Relaxed crystal structures

Rh7Bi4S4 (C2/m), relaxed in r2SCAN:
{"group": "C2/m", "cell": {"a": 11.505, "b": 7.973, "c": 7.903, "beta": 127.24}, "sites": [["Rh", "2a", 0, 0, 0], ["Rh", "4f", 0.25, 0.25, 0.5], ["Rh", "4h", 0, 0.1888, 0.5], ["Rh", "4i", 0.4763, 0, 0.1574], ["Bi", "4i", 0.247, 0, 0.7507], ["Bi", "4i", 0.3097, 0, 0.3061], ["S", "8j", 0.0063, 0.2125, 0.2124]]}

Rh2Bi3 (P63/mmc), relaxed in r2SCAN:
{"group": "P6_3/mmc", "cell": {"a": 4.471, "c": 13.511}, "sites": [["Rh", "4f", "1/3", "2/3", 0.1468], ["Bi", "2b", 0, 0, 0.25], ["Bi", "4f", "1/3", "2/3", 0.5744]]}

Ce2Rh3Bi5 (Cmc21), relaxed in r2SCAN:
{"group": "Cmc2_1", "cell": {"a": 4.706, "b": 27.276, "c": 7.608}, "sites": [["Ce", "4a", 0, 0.0255, 0], ["Ce", "4a", 0, 0.3327, 0.0317], ["Rh", "4a", 0, 0.1, 0.7583], ["Rh", "4a", 0, 0.2742, 0.5569], ["Rh", "4a", 0, 0.4479, 0.7895], ["Bi", "4a", 0, 0.0955, 0.376], ["Bi", "4a", 0, 0.2021, 0.8319], ["Bi", "4a", 0, 0.2145, 0.2589], ["Bi", "4a", 0, 0.379, 0.5073], ["Bi", "4a", 0, 0.4555, 0.1678]]}
